Relaxed surfaces of ScTi2N2 (R-3m)

Miller indices refer to the conventional cell with roughly a = 3.1 Å, c = 21.5 Å. A slab's termination, or an adsorbate's site, needn't be the most stable one. Unless it was free, the lattice is the bulk crystal's, which may come from another functional.

A (01-15) slab (8 N, 4 Sc and 8 Ti atoms), relaxed in RPBE:
20
Lattice="3.0991 0 0 1.5495 8.6765 0 0 0 22.3106" pbc="T T F"
N 3.099 4.815 7.591
Sc 1.55 3.155 7.729
Ti 1.55 6.102 7.664
N 3.099 1.516 7.751
Ti 1.55 0.188 8.035
Ti 3.099 4.806 9.805
N 1.55 3.39 9.923
Sc 3.099 1.801 10.04
N 1.55 0.132 10.053
Ti 1.55 7.367 10.215
Ti 1.55 3.442 12.095
Sc 1.55 0.332 12.271
N 3.099 2.001 12.257
N 1.55 7.419 12.388
Ti 3.099 6.003 12.506
Ti 3.099 1.944 14.275
N 1.55 0.616 14.559
Ti 1.55 4.707 14.646
Sc 1.55 7.654 14.582
N 3.099 5.994 14.719

A (01-15) slab with H added as an adsorbate (1 H, 16 N, 8 Sc and 16 Ti atoms), relaxed in RPBE with the first 20 atoms held:
41
Lattice="6.1982 0 0 1.5495 8.6765 0 0 0 22.3106" pbc="T T F"
N 3.099 4.815 6.341
N 6.198 4.815 6.341
Ti 1.55 6.102 6.414
Ti 4.649 6.102 6.414
N 3.099 1.516 6.501
N 6.198 1.516 6.501
Sc 1.55 3.155 6.479
Sc 4.649 3.155 6.479
Ti 1.55 0.188 6.785
Ti 4.649 0.188 6.785
Ti 3.099 4.806 8.555
Ti 6.198 4.806 8.555
N 1.55 3.39 8.673
N 4.649 3.39 8.673
N 1.55 0.132 8.803
N 4.649 0.132 8.803
Sc 3.099 1.801 8.79
Sc 6.198 1.801 8.79
Ti 1.55 7.367 8.965
Ti 4.649 7.367 8.965
Ti 1.545 3.446 10.843
Ti 4.657 3.447 10.843
Sc 1.548 0.335 11.02
Sc 4.649 0.339 11.019
N 3.099 2 10.999
N 6.198 1.997 11.013
N 1.55 7.424 11.142
N 4.647 7.417 11.137
Ti 3.096 5.995 11.267
Ti 6.196 6.008 11.252
Ti 3.1 1.939 13.007
Ti 6.199 1.994 13.049
N 1.55 0.636 13.298
N 4.646 0.635 13.299
Sc 4.646 7.648 13.325
Sc 1.55 7.657 13.328
Ti 1.519 4.697 13.41
Ti 4.674 4.695 13.411
N 6.197 6.037 13.442
N 3.098 5.988 13.464
H 6.198 3.553 14.181

A (01-15) slab with H added as an adsorbate (1 H, 16 N, 8 Sc and 16 Ti atoms), relaxed in RPBE with the first 20 atoms held:
41
Lattice="6.1982 0 0 1.5495 8.6765 0 0 0 22.3106" pbc="T T F"
N 3.099 4.815 6.341
N 6.198 4.815 6.341
Ti 1.55 6.102 6.414
Ti 4.649 6.102 6.414
N 3.099 1.516 6.501
N 6.198 1.516 6.501
Sc 1.55 3.155 6.479
Sc 4.649 3.155 6.479
Ti 1.55 0.188 6.785
Ti 4.649 0.188 6.785
Ti 3.099 4.806 8.555
Ti 6.198 4.806 8.555
N 1.55 3.39 8.673
N 4.649 3.39 8.673
N 1.55 0.132 8.803
N 4.649 0.132 8.803
Sc 3.099 1.801 8.79
Sc 6.198 1.801 8.79
Ti 1.55 7.367 8.965
Ti 4.649 7.367 8.965
Ti 1.551 3.441 10.815
Ti 4.65 3.446 10.856
Sc 1.549 0.337 11.02
Sc 4.649 0.347 11.028
N 3.093 2 11.013
N 6.204 1.999 11.013
N 1.548 7.42 11.135
N 4.65 7.422 11.132
Ti 3.094 6.004 11.241
Ti 6.199 6.008 11.243
Ti 3.075 1.952 13.054
Ti 6.224 1.952 13.054
N 1.548 0.578 13.285
N 4.649 0.636 13.312
Sc 1.547 7.651 13.326
Sc 4.65 7.657 13.319
Ti 1.548 4.689 13.371
Ti 4.646 4.724 13.396
N 3.1 5.996 13.459
N 6.194 5.992 13.457
H 1.549 2.926 14.037

A (01-15) slab with OH added as an adsorbate (1 H, 16 N, 1 O, 8 Sc and 16 Ti atoms), relaxed in RPBE with the first 20 atoms held:
42
Lattice="6.1982 0 0 1.5495 8.6765 0 0 0 22.3106" pbc="T T F"
N 3.099 4.815 6.341
N 6.198 4.815 6.341
Ti 1.55 6.102 6.414
Ti 4.649 6.102 6.414
N 3.099 1.516 6.501
N 6.198 1.516 6.501
Sc 1.55 3.155 6.479
Sc 4.649 3.155 6.479
Ti 1.55 0.188 6.785
Ti 4.649 0.188 6.785
Ti 3.099 4.806 8.555
Ti 6.198 4.806 8.555
N 1.55 3.39 8.673
N 4.649 3.39 8.673
N 1.55 0.132 8.803
N 4.649 0.132 8.803
Sc 3.099 1.801 8.79
Sc 6.198 1.801 8.79
Ti 1.55 7.367 8.965
Ti 4.649 7.367 8.965
Ti 1.542 3.449 10.852
Ti 4.66 3.449 10.852
Sc 1.547 0.336 11.013
Sc 4.651 0.336 11.013
N 3.099 2.001 10.995
N 6.198 1.994 11.005
N 1.551 7.424 11.141
N 4.646 7.416 11.136
Ti 3.096 5.994 11.265
Ti 6.196 5.993 11.269
Ti 3.101 1.943 12.99
Ti 6.199 1.994 13.047
N 1.548 0.64 13.296
N 4.65 0.638 13.298
Sc 1.55 7.662 13.317
Sc 4.646 7.651 13.315
N 6.197 6.07 13.413
Ti 1.534 4.697 13.459
Ti 4.66 4.694 13.459
N 3.098 6 13.474
O 6.197 3.511 14.498
H 6.196 3.269 15.436

A (01-15) slab with OH added as an adsorbate (1 H, 16 N, 1 O, 8 Sc and 16 Ti atoms), relaxed in RPBE with the first 20 atoms held:
42
Lattice="6.1982 0 0 1.5495 8.6765 0 0 0 22.3106" pbc="T T F"
N 3.099 4.815 6.341
N 6.198 4.815 6.341
Ti 1.55 6.102 6.414
Ti 4.649 6.102 6.414
N 3.099 1.516 6.501
N 6.198 1.516 6.501
Sc 1.55 3.155 6.479
Sc 4.649 3.155 6.479
Ti 1.55 0.188 6.785
Ti 4.649 0.188 6.785
Ti 3.099 4.806 8.555
Ti 6.198 4.806 8.555
N 1.55 3.39 8.673
N 4.649 3.39 8.673
N 1.55 0.132 8.803
N 4.649 0.132 8.803
Sc 3.099 1.801 8.79
Sc 6.198 1.801 8.79
Ti 1.55 7.367 8.965
Ti 4.649 7.367 8.965
Ti 1.55 3.438 10.838
Ti 4.65 3.45 10.845
Sc 1.549 0.337 11.015
Sc 4.649 0.35 11.021
N 3.096 1.996 11.025
N 6.201 1.995 11.025
N 1.548 7.415 11.128
N 4.65 7.419 11.12
Ti 3.101 6.001 11.218
Ti 6.194 6.005 11.218
Ti 3.072 1.944 13.065
Ti 6.229 1.942 13.066
N 1.549 0.53 13.264
N 4.648 0.627 13.302
Sc 1.549 7.65 13.304
Sc 4.649 7.66 13.301
Ti 1.548 4.707 13.403
Ti 4.648 4.75 13.371
N 3.094 5.992 13.451
N 6.202 5.989 13.451
O 1.562 2.987 14.451
H 1.562 2.863 15.413
